Relaxed point defects in AlGaTe3 (Cc)

Each is one defect in a periodic cell, named by the atoms that it adds and removes. Nearby atoms may have rearranged, and its site needn't be the most stable one. Unless it was free, the lattice is the bulk crystal's, which may come from another functional.

Al in place of one Te atom (Al11Ga10Te29, charge +5), relaxed in r2SCAN+rVV10:
50
Lattice="-9.6091 0 6.7686 -8.5169 6.3507 -6.9222 -8.5169 -6.3507 -6.9222" pbc="T T T"
Te -17.062 0.996 -11.631
Al -14.755 0.947 -10.475
Te -18.275 -1.018 -8.128
Te -21.661 0.912 -7.87
Te -14.397 0.985 -7.857
Te -11.085 3.155 -7.763
Te -14.574 -3.231 -7.664
Al -23.172 -1.154 -7.135
Ga -15.752 3.12 -7.109
Al -15.968 -1.028 -7.043
Ga -12.082 -3.023 -6.762
Te -10.779 -0.619 -6.83
Al -8.089 -0.927 -6.241
Te -12.092 5.244 -4.564
Te -22.813 -1.076 -4.465
Te -19.547 0.961 -4.492
Te -19.509 -2.972 -4.39
Te -15.638 -0.961 -4.402
Te -15.795 3.267 -4.437
Te -12.05 0.496 -4.305
Te -8.549 3.344 -4.333
Te -12.333 -3.271 -4.117
Al -6.429 -0.983 -4.021
Ga -13.28 3.03 -3.746
Al -13.638 -5.515 -3.554
Ga -16.951 -3.105 -3.575
Al -17.149 1.063 -3.597
Ga -20.447 3.18 -3.625
Ga -6.021 3.189 -3.408
Ga -9.937 -3.864 -3.251
Al -9.813 1.365 -3.312
Te -6.292 -0.988 -1.254
Te -17.02 5.424 -1.156
Te -13.414 -0.946 -1.023
Te -13.334 2.975 -1.048
Te -17.093 -3.158 -0.893
Te -16.75 1.143 -0.949
Te -9.446 1.063 -0.78
Te -2.264 1.182 -0.828
Te -9.822 -3.359 -0.707
Ga -14.486 -3.226 -0.38
Al -3.803 -0.935 -0.294
Ga -18.105 3.291 -0.276
Al -11 -1.031 -0.12
Ga -10.854 3.295 -0.141
Te -14.462 1.139 2.152
Te -14.503 -3.194 2.347
Te -7.481 1.041 2.437
Te -10.633 -1.011 2.533
Al -12.074 1.098 3.289

Al in place of one Te atom (Al11Ga10Te29, charge -1), relaxed in r2SCAN+rVV10:
50
Lattice="-9.6091 0 6.7686 -8.5169 6.3507 -6.9222 -8.5169 -6.3507 -6.9222" pbc="T T T"
Te -16.982 1.023 -11.449
Al -14.624 1.089 -10.445
Te -17.994 -1.436 -8.501
Te -10.895 -1.097 -7.972
Te -21.574 0.96 -7.827
Te -14.341 0.979 -7.784
Te -14.468 -3.326 -7.671
Te -10.978 3.083 -7.648
Al -15.779 -1.138 -7.083
Al -23.105 -1.071 -7.034
Ga -15.664 3.149 -6.957
Ga -11.95 -3.177 -6.922
Al -8.563 -1.002 -6.921
Ga -8.516 3.514 -6.454
Te -19.429 1.126 -4.525
Te -19.365 -3.011 -4.441
Te -22.748 -0.962 -4.402
Te -15.698 -0.923 -4.42
Te -12.283 0.97 -4.422
Te -11.988 5.33 -4.399
Te -12.092 -3.072 -4.273
Te -8.38 -0.96 -4.268
Te -15.823 3.346 -4.307
Al -8.565 3.272 -3.86
Ga -16.844 -3.162 -3.572
Al -13.392 -5.271 -3.545
Ga -9.552 -3.219 -3.482
Al -9.895 1.143 -3.469
Ga -13.281 3.145 -3.539
Ga -20.555 3.209 -3.509
Al -17.112 1.172 -3.448
Ga -6.125 3.279 -3.447
Te -16.896 5.302 -1.167
Te -13.355 -1.104 -1.124
Te -6.139 -1.071 -1.064
Te -16.963 -3.263 -0.91
Te -2.217 0.968 -0.854
Te -13.319 3.048 -0.878
Te -9.694 -3.427 -0.819
Te -9.511 0.8 -0.829
Te -16.838 1.165 -0.811
Ga -10.735 3.035 -0.178
Ga -14.403 -3.211 -0.128
Al -11.029 -1.208 -0.08
Al -3.768 -1.084 -0.128
Te -14.544 1.163 2.335
Te -7.236 1.073 2.401
Te -14.563 -2.991 2.525
Te -10.751 -0.99 2.55
Al -12.191 1.144 3.26

Al in place of one Te atom (Al11Ga10Te29, charge -3), loosely relaxed in r2SCAN+rVV10:
50
Lattice="-9.6091 0 6.7686 -8.5169 6.3507 -6.9222 -8.5169 -6.3507 -6.9222" pbc="T T T"
Te -17.029 0.105 -11.385
Al -14.711 0.764 -10.495
Te -18.097 -1.313 -8.097
Te -10.898 -1.1 -7.994
Te -14.384 0.946 -7.825
Te -21.573 1.008 -7.839
Te -14.448 -3.313 -7.669
Te -10.916 3.101 -7.665
Al -23.076 -1.063 -7.074
Al -15.763 -1.162 -6.976
Ga -15.698 3.152 -7.024
Al -8.582 -0.845 -6.905
Ga -11.948 -3.15 -6.845
Ga -8.32 3.411 -6.498
Te -22.649 -1.117 -4.452
Te -19.496 1.063 -4.524
Te -8.468 -0.466 -4.353
Te -12.294 1.058 -4.446
Te -15.887 3.371 -4.384
Te -12.107 5.341 -4.358
Te -19.412 -3.086 -4.32
Te -15.663 -0.935 -4.325
Te -11.87 -3.106 -4.236
Al -8.591 3.796 -3.886
Ga -8.988 -3.308 -3.717
Al -13.375 -5.147 -3.567
Al -17.134 1.181 -3.557
Al -9.922 1.613 -3.578
Ga -16.89 -3.144 -3.467
Ga -20.66 3.147 -3.528
Ga -13.381 3.157 -3.536
Ga -6.19 3.214 -3.499
Te -16.811 5.278 -1.287
Te -6.093 -1.089 -1.109
Te -13.363 -1.101 -1.044
Te -16.733 1.149 -0.986
Te -9.682 -3.361 -0.885
Te -9.545 0.895 -0.924
Te -13.305 3.055 -0.87
Te -17.03 -3.211 -0.792
Te -2.215 0.963 -0.797
Ga -14.446 -3.217 -0.102
Al -10.966 -1.195 -0.142
Al -3.749 -1.107 -0.104
Ga -10.748 3.024 -0.035
Te -14.564 1.069 2.375
Te -7.25 1.152 2.428
Te -14.744 -3.199 2.54
Te -10.823 -1.039 2.528
Al -12.226 1.078 3.335

Al in place of one Te atom (Al11Ga10Te29, charge +2, atomic moments summing to 0.5 μB), loosely relaxed in r2SCAN+rVV10:
50
Lattice="-9.6091 0 6.7686 -8.5169 6.3507 -6.9222 -8.5169 -6.3507 -6.9222" pbc="T T T"
Al -15.382 1.321 -10.718
Te -14.63 1.034 -8.051
Te -18.241 -1.082 -7.899
Te -10.979 -1.012 -7.944
Te -21.595 1 -7.775
Te -14.562 -3.29 -7.629
Te -11.033 2.992 -7.641
Al -23.041 -1.075 -6.997
Al -15.864 -1.061 -6.96
Ga -15.672 3.199 -6.911
Ga -12.03 -3.035 -6.8
Al -8.678 -0.968 -6.846
Ga -8.501 3.136 -6.829
Al -8.201 -5.425 -6.288
Te -19.425 1.028 -4.542
Te -12.185 1.051 -4.486
Te -23.139 -0.74 -4.385
Te -19.416 -3.016 -4.302
Te -15.525 -0.973 -4.311
Te -8.267 -0.922 -4.251
Te -11.795 -3.16 -4.17
Te -15.757 3.299 -4.246
Te -8.53 3.351 -4.176
Te -11.909 5.339 -4.215
Ga -16.849 -3.183 -3.657
Al -13.343 -5.231 -3.51
Al -17.052 1.091 -3.546
Al -9.835 1.088 -3.474
Ga -20.604 3.095 -3.55
Ga -9.145 -3.407 -3.422
Ga -13.224 3.139 -3.433
Ga -5.946 3.264 -3.375
Te -13.319 -1.059 -1.141
Te -16.95 5.289 -1.149
Te -6.059 -1.034 -0.967
Te -16.902 -3.174 -0.902
Te -16.718 1.029 -0.889
Te -9.492 0.985 -0.827
Te -13.383 2.991 -0.766
Te -9.684 -3.349 -0.747
Te -2.245 0.994 -0.664
Al -10.978 -1.105 -0.123
Ga -14.314 -3.138 -0.049
Ga -10.81 3.141 -0.036
Al -3.741 -1.158 0.088
Te -7.203 1.04 2.429
Te -14.662 -3.005 2.549
Te -14.452 1.117 2.498
Te -10.752 -1.079 2.552
Al -12.047 1.077 3.354

Al in place of one Te atom (Al11Ga10Te29, charge -2, atomic moments summing to 0.6 μB), loosely relaxed in r2SCAN+rVV10:
50
Lattice="-9.6091 0 6.7686 -8.5169 6.3507 -6.9222 -8.5169 -6.3507 -6.9222" pbc="T T T"
Te -16.986 0.361 -11.391
Al -14.632 0.859 -10.477
Te -18.074 -1.355 -8.198
Te -10.889 -1.094 -7.979
Te -14.34 0.942 -7.801
Te -21.569 0.987 -7.843
Te -14.465 -3.317 -7.676
Te -10.932 3.105 -7.669
Al -23.072 -1.077 -7.067
Al -15.765 -1.151 -6.99
Ga -15.659 3.129 -7.001
Ga -11.955 -3.163 -6.898
Al -8.565 -0.921 -6.897
Ga -8.404 3.515 -6.512
Te -19.462 1.102 -4.524
Te -19.403 -3.059 -4.355
Te -22.629 -1.061 -4.446
Te -12.235 1.021 -4.446
Te -15.843 3.348 -4.358
Te -12.057 5.331 -4.372
Te -12.013 -3.09 -4.26
Te -15.685 -0.936 -4.333
Te -8.425 -0.719 -4.298
Al -8.594 3.788 -3.899
Al -13.408 -5.217 -3.559
Ga -9.348 -3.342 -3.608
Al -9.842 1.494 -3.558
Ga -16.883 -3.168 -3.5
Al -17.127 1.185 -3.489
Ga -13.32 3.128 -3.541
Ga -20.631 3.18 -3.53
Ga -6.182 3.299 -3.478
Te -16.81 5.297 -1.292
Te -13.359 -1.106 -1.082
Te -6.116 -1.087 -1.087
Te -9.673 -3.406 -0.852
Te -9.506 0.865 -0.903
Te -16.792 1.173 -0.885
Te -13.302 3.036 -0.875
Te -17.001 -3.243 -0.829
Te -2.223 0.963 -0.827
Ga -14.427 -3.22 -0.114
Al -10.979 -1.192 -0.145
Al -3.761 -1.098 -0.112
Ga -10.746 3.009 -0.071
Te -14.607 1.128 2.386
Te -7.26 1.114 2.398
Te -14.693 -3.122 2.532
Te -10.818 -1.01 2.519
Al -12.245 1.109 3.298
